Relaxed structures: I4/mmm In(101) on P-6m2 GaSe(0001)

4 cells of In(101) on 3 of GaSe(0001), with [1-1-1] along [1-100]; the film is strained by −1.5% and −2.1% in the plane and +3.2% along its normal. The learned potential PET-MAD placed the film on the substrate, for up to three pairs of terminations. DFT then relaxed up to 6 Å on each side of the interface, with the rest of the substrate held and the rest of the film rigid, and the same atoms of each slab alone.

The interface (Ga24In20Se24), relaxed in r2SCAN+rVV10:
68
Lattice="0 6.5122 0 -5.6397 -3.2561 0 0 0 57.6" pbc="T T F"
Se -3.761 0.003 7.213
Se -0.001 0.003 7.213
Se -1.881 3.259 7.213
Ga -1.882 -1.083 8.375
Ga -3.762 2.173 8.375
Ga -0.002 2.173 8.375
Ga -5.639 -1.085 10.815
Ga -3.759 2.171 10.815
Ga -1.879 5.427 10.815
Se -3.76 0 11.976
Se 0 0 11.976
Se -1.88 3.256 11.976
Se -3.76 -2.171 15.243
Se -1.88 1.085 15.243
Se 0 4.341 15.243
Ga -3.76 0 16.401
Ga 0 0 16.401
Ga -1.88 3.256 16.401
Ga -3.76 0 18.833
Ga 0 0 18.833
Ga -1.88 3.256 18.833
Se -3.76 -2.171 19.992
Se -1.88 1.085 19.992
Se 0 4.341 19.992
Se -3.76 0 23.259
Se 0 0 23.259
Se -1.88 3.256 23.259
Ga -1.88 -1.085 24.416
Ga -3.76 2.171 24.416
Ga 0 2.171 24.416
Ga -1.88 -1.085 26.847
Ga -3.76 2.171 26.847
Ga 0 2.171 26.847
Se -3.76 0 28.005
Se 0 0 28.005
Se -1.88 3.256 28.005
Se -3.76 -2.171 31.271
Se -1.88 1.085 31.271
Se 0 4.341 31.271
Ga -3.76 0 32.425
Ga 0 0 32.423
Ga -1.88 3.256 32.426
Ga -3.76 -0.002 34.855
Ga -1.88 3.254 34.858
Ga 0 6.511 34.854
Se -5.638 1.083 36.023
Se -1.881 1.083 36.023
Se -3.759 4.341 36.023
In -2.853 -1.578 39.432
In -2.881 1.674 39.438
In -0.053 3.268 39.442
In -0.042 0.028 39.458
In -4.741 -1.604 42.202
In -1.931 0.044 42.199
In -4.76 1.648 42.206
In -1.935 3.291 42.209
In -3.829 -0.007 44.935
In -1.009 1.621 44.935
In -3.829 3.249 44.935
In -1.009 4.877 44.935
In -2.899 -1.625 47.67
In -0.079 0.004 47.67
In -2.899 1.631 47.67
In -0.079 3.26 47.67
In -4.787 -1.606 50.43
In -1.967 0.022 50.43
In -4.787 1.65 50.43
In -1.967 3.278 50.43

The strained slab of I4/mmm In(101) alone (In20), relaxed in r2SCAN+rVV10:
20
Lattice="0 6.5122 0 -5.6397 -3.2561 0 0 0 24" pbc="T T F"
In -2.835 -1.599 6.521
In -0.015 0.029 6.521
In -2.835 1.657 6.521
In -0.015 3.285 6.521
In -4.728 -1.599 9.276
In -1.908 0.029 9.276
In -4.728 1.657 9.276
In -1.908 3.285 9.276
In -3.798 0.051 11.983
In -0.979 1.679 11.983
In -3.798 3.307 11.983
In -0.979 4.935 11.983
In -2.868 -1.566 14.719
In -0.048 0.062 14.719
In -2.868 1.69 14.719
In -0.048 3.318 14.719
In -4.756 -1.547 17.479
In -1.936 0.081 17.479
In -4.756 1.709 17.479
In -1.936 3.337 17.479

The interface (Ga24In20Se24), relaxed in r2SCAN+rVV10:
68
Lattice="0 6.5122 0 -5.6397 -3.2561 0 0 0 57.6" pbc="T T F"
Se -3.761 -2.167 7.204
Se -1.881 1.089 7.204
Se -0.001 4.345 7.204
Ga -3.762 0.003 8.366
Ga -0.002 0.003 8.366
Ga -1.882 3.259 8.366
Ga -3.759 0 10.807
Ga -5.639 3.256 10.807
Ga -1.879 3.256 10.807
Se -3.76 -2.171 11.968
Se -1.88 1.085 11.968
Se 0 4.341 11.968
Se -3.76 0 15.235
Se 0 0 15.235
Se -1.88 3.256 15.235
Ga -1.88 -1.085 16.392
Ga -3.76 2.171 16.392
Ga 0 2.171 16.392
Ga -1.88 -1.085 18.823
Ga -3.76 2.171 18.823
Ga 0 2.171 18.823
Se -3.76 0 19.981
Se 0 0 19.981
Se -1.88 3.256 19.981
Se -3.76 -2.171 23.247
Se -1.88 1.085 23.247
Se 0 4.341 23.247
Ga -3.76 0 24.406
Ga 0 0 24.406
Ga -1.88 3.256 24.406
Ga -3.76 0 26.838
Ga 0 0 26.838
Ga -1.88 3.256 26.838
Se -3.76 -2.171 27.996
Se -1.88 1.085 27.996
Se 0 4.341 27.996
Se -3.76 0 31.263
Se 0 0 31.263
Se -1.88 3.256 31.263
Ga -1.88 -1.085 32.416
Ga -3.76 2.171 32.416
Ga 0 2.171 32.416
Ga -5.639 -1.085 34.848
Ga -3.758 2.169 34.848
Ga -1.879 5.426 34.848
Se -3.757 -0.001 36.016
Se -5.638 3.256 36.016
Se -1.878 3.255 36.017
In -3.668 -2.09 39.426
In -0.858 -0.472 39.43
In -3.652 1.188 39.434
In -0.82 2.792 39.434
In -5.553 -2.083 42.196
In -2.735 -0.445 42.192
In -5.541 1.182 42.2
In -2.718 2.817 42.191
In -4.615 -0.464 44.927
In -1.795 1.164 44.927
In -4.615 2.792 44.927
In -1.795 4.42 44.927
In -3.685 -2.082 47.663
In -0.865 -0.454 47.663
In -3.685 1.175 47.663
In -0.865 2.803 47.663
In -5.573 -2.063 50.422
In -2.753 -0.435 50.422
In -5.573 1.193 50.422
In -2.753 2.821 50.422
